Relaxed point defects in SiS2 (Ibam)

Each is one defect in a periodic cell, named by the atoms that it adds and removes. Nearby atoms may have rearranged, and its site needn't be the most stable one. Unless it was free, the lattice is the bulk crystal's, which may come from another functional.

One Si vacancy (S48Si23), relaxed in r2SCAN:
71
Lattice="9.9059 5.7994 0 -9.9059 5.7994 0 0 11.5988 16.6359" pbc="T T T"
S -1.181 4.689 -0.001
S 1.181 6.91 -0.001
S -6.035 4.106 0.093
S 6.035 7.493 0.093
S 0.686 1.508 0.59
S -0.686 10.09 0.59
Si -4.953 8.699 1.29
Si 0 5.799 1.386
Si 4.953 8.699 1.483
S 9.22 7.308 2.183
S 0.686 10.09 2.183
S -6.035 7.493 2.68
S -3.871 9.905 2.68
S 1.181 4.689 2.773
S -1.181 6.91 2.773
S 3.752 7.61 2.87
S 6.153 9.788 2.87
Si 0 11.599 3.64
Si -4.953 8.699 4.069
Si 0 5.799 4.158
Si 4.953 8.699 4.259
S -1.33 10.769 5.165
S 1.33 12.429 5.165
S -1.102 4.608 5.547
S 1.102 6.99 5.547
S -3.776 7.583 5.455
S -6.13 9.815 5.455
S 6.042 7.498 5.644
S 3.864 9.9 5.644
Si 0 11.599 6.681
Si -4.953 8.699 6.84
Si 0 5.799 6.933
Si 4.953 8.699 7.027
S -3.849 9.889 8.226
S 1.015 10.399 8.193
S -1.015 12.798 8.193
S 3.849 13.309 8.226
S -1.15 6.943 8.318
S 1.15 16.254 8.318
S 6.122 9.825 8.413
S -6.122 13.373 8.413
Si 4.953 14.498 9.613
Si 0 11.599 9.704
Si 0 17.398 9.704
Si -4.953 14.498 9.796
S 6.122 13.373 10.996
S 3.784 15.624 10.996
S -1.15 16.254 11.09
S 1.15 18.542 11.09
S -1.015 10.399 11.216
S 1.015 12.798 11.216
S -3.849 13.309 11.183
S -6.057 15.688 11.183
Si 4.953 14.498 12.381
Si 0 17.398 12.475
Si -4.953 14.498 12.568
Si 0 11.599 12.728
S 3.864 13.298 13.765
S 6.042 15.699 13.765
S 1.102 16.207 13.862
S -1.102 18.589 13.862
S -6.13 13.383 13.953
S -3.776 15.614 13.953
S 1.33 10.769 14.243
S -1.33 12.429 14.243
Si 4.953 14.498 15.149
Si -4.953 14.498 15.34
Si 0 17.398 15.251
Si 0 11.599 15.768
S 3.752 15.588 16.539
S -3.752 19.209 16.539
